Relaxed structures from a DFT study of interstitial H at the threading mixed (a+c) dislocation in GaN (P63mc)

They can include metastable forms and reference structures, such as a clean host or a free molecule. Learned potentials proposed many of the starting structures, and made any amorphous part.

The defect in the dipole's cell (Ga336HN336, charge +3), relaxed in r2SCAN:
673
Lattice="19.2073 -19.3712 2.4399 18.9034 19.3712 -3.2153 0 0 10.3674" pbc="T T T"
N 16.96 11.989 -1.869
N 21.716 9.214 -1.775
N 20.172 11.985 -1.759
N 23.34 11.995 -1.792
N 15.487 14.83 -1.823
N 18.725 14.772 -1.662
N 21.92 14.763 -1.638
Ga 28.058 7.443 -1.484
Ga 13.682 10.154 -1.55
Ga 15.303 7.289 -1.377
Ga 26.456 10.159 -1.363
N 20.618 17.539 -1.435
N 17.432 17.583 -1.448
Ga 16.901 10.113 -1.275
Ga 15.347 12.931 -1.321
Ga 24.922 7.424 -1.194
Ga 23.304 10.157 -1.177
Ga 24.937 12.912 -1.182
Ga 26.633 4.72 -1.113
Ga 18.555 7.35 -1.139
Ga 21.764 7.389 -1.084
Ga 20.12 10.132 -1.149
Ga 18.577 12.898 -1.131
Ga 21.775 12.906 -1.09
Ga 17.156 15.701 -1.005
Ga 20.343 4.616 -0.911
Ga 23.518 4.651 -0.936
Ga 20.358 15.672 -0.941
Ga 28.568 2.084 -0.814
Ga 32.144 1.319 -0.707
Ga 25.448 1.914 -0.7
Ga 19.074 18.454 -0.718
Ga 35.311 0.977 -0.646
Ga 19.143 1.827 -0.623
Ga 22.299 1.869 -0.633
Ga 27.354 -0.809 -0.359
Ga 24.218 -0.888 -0.327
N 7.077 4.638 -0.28
N 32.572 4.782 -0.331
Ga 12.856 0.545 -0.13
Ga 34.186 3.811 -0.119
N 10.352 4.57 -0.108
N 8.863 7.392 -0.061
Ga 26.213 -3.64 0.015
Ga 9.873 0.843 0.031
Ga 3.555 0.918 0.048
Ga 6.72 0.912 0.04
N 31.324 -4.401 0.128
N 10.527 10.202 0.1
Ga 29.48 -3.575 0.223
N 12.121 7.317 0.225
Ga 16.805 -3.79 0.315
Ga 5.438 3.695 0.263
Ga 8.646 3.665 0.333
N 13.718 4.399 0.419
N 29.699 4.686 0.354
N 13.726 10.171 0.423
Ga 7.208 6.468 0.454
N 28.024 7.432 0.454
Ga 11.922 3.577 0.56
Ga 10.427 6.413 0.643
N 15.332 7.277 0.596
N 26.423 10.171 0.58
N 15.378 12.963 0.647
Ga 31.277 -6.311 0.728
N 12.211 -4.754 0.736
N 16.921 10.118 0.69
Ga 15.405 -6.579 0.837
Ga 31.316 3.768 0.77
N 26.636 4.675 0.83
N 18.572 7.327 0.824
N 24.913 7.41 0.753
N 20.121 10.133 0.808
N 23.288 10.163 0.773
N 18.575 12.916 0.829
N 24.901 12.942 0.766
N 10.648 -7.428 0.894
N 17.132 4.501 0.933
Ga 29.656 6.538 0.897
N 21.771 7.373 0.87
Ga 12.084 9.2 0.87
N 21.754 12.927 0.864
N 33.473 -1.678 0.977
N 20.371 4.58 1.049
N 23.539 4.621 1.015
Ga 13.676 6.29 1.025
N 17.134 15.728 0.955
N 20.324 15.704 1.015
Ga 13.85 -9.261 1.082
N 31.968 1.871 1.147
N 28.608 1.97 1.147
Ga 28.035 9.252 1.068
Ga 13.705 12.038 1.075
N 7.555 -7.388 1.242
Ga 13.861 -4.033 1.182
Ga 33.12 -3.599 1.207
Ga 15.283 9.169 1.192
N 19.037 18.494 1.235
Ga 12.281 -6.577 1.341
N 9.228 -4.662 1.274
N 35.263 1.048 1.322
N 19.168 1.78 1.336
N 22.33 1.834 1.324
N 25.479 1.873 1.259
Ga 26.524 6.525 1.326
Ga 24.887 9.245 1.346
Ga 16.941 11.975 1.349
N 30.332 -0.6 1.371
N 16.009 1.633 1.354
Ga 28.247 3.826 1.42
Ga 16.959 6.399 1.408
Ga 18.517 9.197 1.404
Ga 23.341 11.989 1.441
Ga 15.464 14.788 1.394
Ga 10.697 -9.236 1.512
N 6.159 -4.608 1.497
Ga 23.382 6.481 1.522
Ga 21.723 9.225 1.455
Ga 20.161 11.975 1.467
N 11.197 -1.986 1.573
N 24.247 -0.923 1.628
N 27.374 -0.854 1.597
Ga 15.611 3.509 1.594
Ga 20.198 6.452 1.55
Ga 18.706 14.741 1.559
Ga 21.901 14.744 1.592
N 8.052 -1.85 1.687
N 14.755 -1.376 1.702
N 17.905 -1.056 1.721
N 21.086 -0.963 1.66
Ga 35.13 -0.845 1.738
Ga 18.819 3.654 1.747
Ga 25.152 3.737 1.681
Ga 9.162 -6.505 1.786
N 4.888 -1.832 1.758
N 12.831 0.569 1.8
Ga 22.006 3.702 1.769
N 34.14 3.916 1.836
Ga 17.435 17.533 1.775
Ga 20.598 17.511 1.792
Ga 10.83 -3.825 1.855
N 23.038 -3.711 1.941
Ga 32.052 -0.904 1.938
Ga 30.242 1.262 1.923
N 19.878 -3.746 2.019
N 26.243 -3.676 1.978
N 3.576 0.942 2.004
N 6.748 0.938 1.994
N 9.891 0.879 1.985
Ga 23.955 0.951 2.043
Ga 27.107 1.028 1.98
N 23.066 -14.726 2.122
Ga 7.758 -3.71 2.137
Ga 17.673 0.833 2.105
Ga 20.805 0.913 2.078
Ga 33.765 2.071 2.089
N 19.9 -14.718 2.19
N 21.629 -6.484 2.187
N 24.822 -6.461 2.168
N 29.492 -3.557 2.161
Ga 14.655 0.579 2.248
N 5.465 3.717 2.22
N 21.632 -11.978 2.269
N 24.829 -11.971 2.251
N 23.274 -9.225 2.259
N 26.491 -9.201 2.319
N 28.062 -6.406 2.32
N 16.772 -3.879 2.254
Ga 4.624 -3.693 2.253
Ga 28.997 -1.7 2.338
N 8.682 3.695 2.296
N 16.796 -14.642 2.387
N 18.48 -11.959 2.435
N 20.099 -9.241 2.36
N 18.479 -6.531 2.374
Ga 19.561 -1.881 2.438
Ga 22.718 -1.841 2.38
Ga 25.872 -1.799 2.368
Ga 12.874 -1.393 2.405
Ga 9.692 -1.004 2.387
N 7.233 6.485 2.414
Ga 19.592 -18.452 2.518
Ga 16.398 -2.029 2.53
Ga 3.336 -0.924 2.486
Ga 6.507 -0.931 2.451
N 11.957 3.589 2.522
N 16.942 -9.246 2.624
N 10.465 6.425 2.61
Ga 21.473 -15.684 2.722
N 31.348 -6.305 2.706
Ga 21.498 -4.622 2.687
Ga 24.669 -4.589 2.662
Ga 11.556 1.694 2.711
Ga 2.024 1.848 2.729
Ga 8.372 1.817 2.725
Ga 5.197 1.85 2.71
N 31.084 3.992 2.688
Ga 18.342 -15.674 2.834
N 15.34 -11.925 2.769
Ga 23.242 -7.373 2.842
N 15.343 -6.554 2.776
Ga 27.924 -4.509 2.785
N 29.549 6.589 2.842
N 12.12 9.191 2.842
Ga 20.066 -12.915 2.942
Ga 23.223 -12.908 2.852
Ga 21.701 -10.152 2.938
Ga 24.876 -10.128 2.911
Ga 26.444 -7.333 2.898
Ga 18.397 -4.679 2.857
Ga 7.092 4.614 2.942
Ga 32.761 4.84 2.922
Ga 28.085 -10.117 3.037
N 13.788 -9.233 3.021
Ga 20.097 -7.407 2.951
N 13.726 -3.789 3.005
N 13.738 6.292 3.003
N 27.973 9.262 3.01
N 13.722 12.058 3.047
Ga 18.56 -10.154 3.121
Ga 29.679 -7.283 3.141
H 31.192 3.091 3.142
Ga 10.353 4.531 3.103
Ga 16.947 -12.87 3.186
N 12.211 -11.893 3.224
Ga 16.978 -7.433 3.238
N 33.12 -3.534 3.177
Ga 8.849 7.377 3.155
N 15.312 9.166 3.163
N 12.216 -6.52 3.282
Ga 15.328 -4.721 3.33
N 26.462 6.489 3.272
N 24.857 9.233 3.293
Ga 10.491 10.186 3.312
N 16.958 11.991 3.315
Ga 31.405 -4.467 3.383
N 28.127 3.759 3.361
N 16.983 6.376 3.374
Ga 12.081 7.295 3.435
N 18.529 9.192 3.365
N 21.715 9.214 3.409
N 20.172 11.984 3.425
N 23.34 11.995 3.391
N 15.477 14.84 3.366
Ga 15.42 -10.132 3.454
N 10.642 -9.205 3.452
N 15.543 3.517 3.533
N 20.186 6.426 3.507
N 23.346 6.447 3.473
N 18.727 14.768 3.521
N 21.921 14.762 3.546
Ga 13.832 -12.813 3.602
N 25.081 3.68 3.629
Ga 29.637 4.866 3.613
Ga 13.682 10.154 3.635
Ga 13.846 -7.442 3.677
N 9.109 -6.46 3.729
N 35.104 -0.814 3.686
N 18.773 3.621 3.705
N 21.955 3.656 3.723
Ga 13.769 4.422 3.654
Ga 28.038 7.479 3.696
N 20.624 17.535 3.748
N 17.448 17.571 3.733
N 10.743 -3.739 3.797
N 32.085 -0.601 3.794
Ga 15.303 7.289 3.807
Ga 26.449 10.17 3.819
Ga 12.27 -10.107 3.885
N 27.087 0.982 3.938
N 30.297 1.356 3.882
Ga 16.899 10.114 3.908
Ga 15.344 12.938 3.862
Ga 12.359 -4.73 3.979
N 20.753 0.863 4.031
N 23.907 0.897 3.999
N 33.803 2.096 4.042
Ga 18.554 7.35 4.045
Ga 24.918 7.426 3.989
Ga 20.119 10.132 4.035
Ga 23.302 10.158 4.006
Ga 24.935 12.916 4.001
Ga 10.71 -7.418 4.136
N 7.702 -3.66 4.084
N 17.621 0.792 4.054
Ga 17.093 4.557 4.146
Ga 26.62 4.719 4.069
Ga 21.763 7.389 4.1
Ga 18.577 12.896 4.053
Ga 21.775 12.905 4.094
N 4.58 -3.655 4.204
Ga 33.497 -1.745 4.235
N 14.617 0.55 4.181
Ga 23.516 4.65 4.247
Ga 17.158 15.697 4.178
Ga 20.359 15.671 4.243
N 22.667 -1.891 4.334
N 25.832 -1.848 4.323
N 28.964 -1.75 4.283
N 12.826 -1.326 4.341
N 9.646 -0.953 4.349
Ga 20.342 4.616 4.273
N 19.508 -1.934 4.392
N 3.292 -0.884 4.44
N 6.459 -0.886 4.407
Ga 28.592 2.102 4.37
N 19.592 -18.416 4.476
Ga 7.579 -7.395 4.48
Ga 9.25 -4.692 4.516
N 16.393 -2.108 4.48
Ga 35.321 0.984 4.531
Ga 25.454 1.917 4.489
Ga 19.081 18.452 4.465
N 21.448 -4.66 4.639
N 24.647 -4.619 4.622
Ga 32.207 1.232 4.563
Ga 15.99 1.717 4.576
Ga 19.144 1.828 4.561
Ga 22.301 1.87 4.552
N 21.488 -15.662 4.675
Ga 6.148 -4.627 4.732
Ga 30.297 -0.516 4.678
N 11.498 1.781 4.672
N 1.984 1.887 4.682
N 5.159 1.888 4.665
N 8.34 1.862 4.683
N 18.335 -15.639 4.784
N 23.233 -12.893 4.806
N 23.224 -7.386 4.796
N 18.32 -4.731 4.802
N 27.925 -4.552 4.756
Ga 11.149 -2.067 4.801
Ga 27.349 -0.804 4.833
N 20.057 -12.899 4.891
N 21.687 -10.149 4.888
N 24.884 -10.124 4.868
N 20.05 -7.422 4.898
N 26.451 -7.346 4.861
Ga 8.017 -1.883 4.912
Ga 14.743 -1.278 4.94
Ga 17.892 -0.989 4.942
Ga 21.063 -0.922 4.887
Ga 24.218 -0.888 4.857
N 7.077 4.638 4.904
N 32.607 4.824 4.855
N 28.112 -10.117 5.003
Ga 4.858 -1.856 4.987
N 16.916 -12.842 5.129
N 18.524 -10.149 5.066
N 29.72 -7.294 5.114
Ga 12.856 0.544 5.054
Ga 34.182 3.793 5.082
N 10.352 4.57 5.075
N 8.863 7.392 5.122
Ga 18.055 -17.496 5.235
N 16.907 -7.449 5.18
Ga 23.016 -3.678 5.169
Ga 26.216 -3.637 5.2
Ga 9.874 0.842 5.214
Ga 3.556 0.918 5.231
Ga 6.72 0.912 5.223
N 15.207 -4.791 5.27
N 31.326 -4.402 5.316
Ga 19.872 -3.704 5.251
N 10.527 10.202 5.284
Ga 19.953 -14.753 5.424
Ga 23.101 -14.752 5.351
N 15.369 -10.12 5.395
Ga 21.631 -6.46 5.42
Ga 24.805 -6.435 5.395
Ga 29.495 -3.584 5.421
Ga 5.437 3.695 5.446
N 12.121 7.317 5.409
N 13.774 -12.757 5.546
Ga 21.664 -11.989 5.502
Ga 24.838 -11.979 5.477
Ga 23.28 -9.216 5.49
Ga 26.476 -9.197 5.541
Ga 28.024 -6.39 5.539
Ga 16.808 -3.787 5.498
Ga 8.646 3.665 5.517
N 29.567 4.823 5.523
Ga 16.875 -14.686 5.633
Ga 20.13 -9.232 5.597
N 13.77 -7.454 5.617
Ga 18.508 -6.5 5.614
N 13.718 4.399 5.602
Ga 7.208 6.468 5.638
N 27.992 7.478 5.638
N 13.725 10.172 5.607
Ga 18.538 -11.973 5.675
Ga 11.922 3.577 5.743
N 12.207 -10.102 5.825
Ga 10.427 6.413 5.827
N 15.331 7.277 5.78
N 26.411 10.188 5.764
N 15.378 12.963 5.83
Ga 17.001 -9.244 5.865
Ga 31.28 -6.312 5.916
N 12.213 -4.747 5.919
Ga 31.224 4.136 5.949
N 24.901 7.419 5.935
N 16.92 10.118 5.874
Ga 15.428 -11.922 6.002
Ga 15.408 -6.571 6.02
N 26.609 4.69 6.011
N 18.57 7.327 6.008
N 20.119 10.134 5.992
N 23.283 10.167 5.956
N 18.575 12.916 6.013
N 21.752 12.928 6.047
N 24.897 12.948 5.95
N 10.648 -7.416 6.077
N 17.131 4.5 6.116
Ga 29.616 6.635 6.127
N 21.767 7.374 6.054
Ga 12.084 9.201 6.053
N 17.134 15.727 6.138
N 33.478 -1.664 6.179
N 20.369 4.58 6.233
N 23.532 4.623 6.199
Ga 13.676 6.29 6.209
N 20.323 15.704 6.199
Ga 13.853 -9.246 6.265
N 28.643 2.021 6.317
Ga 28.02 9.284 6.261
Ga 13.703 12.043 6.257
N 7.552 -7.38 6.423
Ga 13.862 -4.025 6.365
Ga 33.126 -3.552 6.425
N 25.494 1.877 6.445
Ga 15.282 9.17 6.375
N 19.035 18.493 6.419
Ga 12.275 -11.886 6.472
Ga 12.282 -6.569 6.524
N 9.227 -4.657 6.457
N 35.339 1.032 6.492
N 32.221 1.331 6.486
N 16.01 1.633 6.538
N 19.17 1.78 6.52
N 22.335 1.835 6.508
Ga 26.508 6.538 6.511
Ga 24.881 9.252 6.53
Ga 16.941 11.975 6.531
N 30.292 -0.548 6.591
Ga 28.211 3.854 6.624
Ga 16.958 6.399 6.592
Ga 18.516 9.197 6.588
Ga 21.72 9.226 6.639
Ga 23.339 11.992 6.625
Ga 15.465 14.786 6.573
Ga 10.692 -9.221 6.695
N 6.159 -4.605 6.68
Ga 20.196 6.452 6.734
Ga 23.377 6.483 6.707
Ga 20.16 11.975 6.651
Ga 18.706 14.742 6.743
N 11.197 -1.983 6.756
N 21.086 -0.963 6.844
N 24.247 -0.923 6.812
N 27.372 -0.852 6.782
Ga 15.611 3.509 6.778
Ga 21.9 14.745 6.775
N 4.891 -1.832 6.942
N 8.053 -1.849 6.87
N 14.755 -1.377 6.885
N 17.905 -1.056 6.905
Ga 35.146 -0.852 6.915
Ga 18.817 3.654 6.931
Ga 25.142 3.74 6.869
Ga 9.16 -6.5 6.97
Ga 10.829 -3.822 7.039
Ga 32.112 -0.588 7.047
N 12.832 0.57 6.983
Ga 22.003 3.702 6.953
N 34.152 3.866 7.012
Ga 17.427 17.534 6.957
Ga 20.595 17.512 6.975
N 23.038 -3.71 7.125
N 18.026 -17.453 7.187
N 19.879 -3.745 7.202
N 26.245 -3.673 7.161
N 3.585 0.942 7.187
N 6.751 0.938 7.178
N 9.892 0.88 7.168
Ga 23.965 0.952 7.225
Ga 27.144 1.036 7.153
Ga 30.328 1.452 7.165
N 23.066 -14.726 7.305
Ga 7.757 -3.708 7.32
Ga 17.674 0.833 7.289
Ga 20.808 0.913 7.261
Ga 33.846 2.018 7.3
N 19.897 -14.718 7.373
N 24.829 -11.971 7.435
N 23.274 -9.224 7.443
N 21.63 -6.484 7.371
N 24.823 -6.46 7.352
N 16.774 -3.878 7.437
Ga 4.624 -3.692 7.436
N 29.505 -3.565 7.36
Ga 14.656 0.579 7.432
N 5.467 3.717 7.404
N 21.632 -11.978 7.453
N 20.1 -9.241 7.544
N 26.491 -9.201 7.502
N 28.062 -6.405 7.503
Ga 29.028 -1.682 7.508
N 8.683 3.695 7.48
N 16.785 -14.648 7.574
N 18.48 -11.96 7.619
N 18.482 -6.53 7.557
Ga 19.561 -1.88 7.622
Ga 22.718 -1.84 7.564
Ga 25.876 -1.793 7.553
Ga 12.873 -1.39 7.589
Ga 9.692 -1.003 7.571
Ga 6.508 -0.93 7.635
N 7.233 6.485 7.598
Ga 19.594 -18.45 7.701
Ga 16.398 -2.029 7.715
Ga 3.339 -0.924 7.669
N 11.958 3.589 7.706
N 31.102 3.748 7.747
N 16.947 -9.242 7.808
Ga 24.671 -4.587 7.845
N 10.465 6.425 7.794
Ga 21.472 -15.684 7.905
N 15.348 -11.912 7.946
N 31.346 -6.301 7.892
Ga 21.498 -4.622 7.871
Ga 11.556 1.694 7.895
Ga 2.035 1.847 7.913
Ga 8.373 1.818 7.909
Ga 5.201 1.851 7.893
Ga 18.34 -15.672 8.022
Ga 23.223 -12.908 8.036
Ga 23.243 -7.372 8.026
N 15.346 -6.551 7.96
Ga 18.398 -4.678 8.042
Ga 27.923 -4.507 7.969
N 12.12 9.191 8.025
Ga 20.066 -12.915 8.126
Ga 21.702 -10.152 8.122
Ga 24.876 -10.128 8.094
Ga 20.097 -7.407 8.135
Ga 26.444 -7.333 8.081
Ga 7.093 4.614 8.126
Ga 32.698 4.698 8.102
N 29.566 6.523 8.059
Ga 28.085 -10.117 8.221
N 13.793 -9.226 8.205
N 13.727 -3.788 8.19
N 13.738 6.292 8.187
N 27.98 9.24 8.201
N 13.722 12.058 8.23
Ga 18.561 -10.155 8.306
Ga 29.679 -7.281 8.323
Ga 10.353 4.532 8.287
Ga 8.849 7.377 8.339
N 15.312 9.166 8.347
Ga 16.947 -12.872 8.37
N 12.211 -11.882 8.414
Ga 16.98 -7.43 8.423
N 33.121 -3.534 8.382
N 12.218 -6.517 8.466
Ga 15.329 -4.72 8.513
Ga 31.382 -4.449 8.549
N 26.461 6.487 8.454
N 18.53 9.192 8.549
N 24.858 9.232 8.477
Ga 10.491 10.186 8.496
Ga 15.427 -10.123 8.642
N 10.64 -9.196 8.636
N 28.132 3.759 8.56
N 16.983 6.376 8.558
Ga 12.081 7.295 8.618
N 15.543 3.517 8.717
N 20.187 6.425 8.691
N 23.347 6.448 8.657
Ga 13.854 -12.763 8.816
N 25.085 3.683 8.817
Ga 13.769 4.422 8.838
Ga 29.76 4.725 8.772
Ga 13.848 -7.437 8.861
N 9.108 -6.456 8.914
N 35.099 -0.818 8.868
N 18.773 3.621 8.889
N 21.956 3.656 8.908
N 10.743 -3.737 8.981
N 32.093 -0.554 8.986
Ga 12.272 -10.09 9.07
N 27.069 0.971 9.113
N 30.234 1.31 9.086
Ga 12.359 -4.727 9.163
N 17.62 0.791 9.238
N 20.751 0.862 9.214
N 23.901 0.896 9.181
N 33.827 2.098 9.246
Ga 10.71 -7.41 9.321
N 7.701 -3.657 9.268
Ga 17.093 4.557 9.329
N 4.578 -3.652 9.388
Ga 33.465 -1.738 9.37
N 14.617 0.549 9.365
N 22.667 -1.891 9.518
N 25.831 -1.851 9.509
N 28.963 -1.773 9.472
N 12.825 -1.326 9.524
N 9.645 -0.952 9.533
N 19.507 -1.935 9.576
N 3.29 -0.883 9.623
N 6.458 -0.885 9.591
N 19.616 -18.42 9.657
Ga 7.574 -7.384 9.666
Ga 9.25 -4.689 9.7
N 16.392 -2.11 9.665
N 21.446 -4.661 9.823
N 24.644 -4.621 9.805
Ga 30.321 -0.542 9.787
Ga 15.99 1.717 9.759
N 5.159 1.888 9.849
N 21.492 -15.662 9.858
Ga 6.146 -4.623 9.916
N 27.918 -4.559 9.938
N 11.498 1.782 9.856
N 1.983 1.886 9.867
N 8.339 1.863 9.867
N 18.344 -15.642 9.97
N 23.233 -12.892 9.989
N 23.222 -7.387 9.98
N 26.45 -7.348 10.045
N 18.317 -4.734 9.986
Ga 11.148 -2.065 9.986
N 20.057 -12.899 10.075
N 21.686 -10.149 10.072
N 24.883 -10.125 10.052
N 20.048 -7.425 10.082
Ga 8.016 -1.881 10.097
Ga 14.742 -1.279 10.124
Ga 17.891 -0.99 10.126
Ga 21.062 -0.923 10.071
N 18.52 -10.154 10.25
N 28.112 -10.117 10.186
Ga 4.857 -1.855 10.17
N 16.913 -12.854 10.31
N 29.719 -7.294 10.297
Ga 18.084 -17.504 10.42
N 16.903 -7.459 10.365
Ga 19.87 -3.707 10.435
Ga 23.014 -3.679 10.352
Ga 23.102 -14.751 10.535
N 15.206 -4.797 10.454
Ga 19.956 -14.753 10.608
N 15.362 -10.147 10.583
Ga 21.629 -6.461 10.604
Ga 24.803 -6.436 10.578
N 13.774 -12.833 10.75
Ga 21.663 -11.989 10.686
Ga 24.838 -11.979 10.661
Ga 23.279 -9.216 10.673
Ga 26.475 -9.198 10.725
Ga 28.022 -6.392 10.723
Ga 16.869 -14.699 10.811
Ga 20.126 -9.235 10.781
N 13.768 -7.466 10.802
Ga 18.504 -6.505 10.798
Ga 18.533 -11.98 10.858
N 12.208 -10.129 11.008
Ga 16.994 -9.257 11.051
Ga 15.415 -11.958 11.198
Ga 12.286 -11.922 11.657
N 18.025 -17.459 12.378
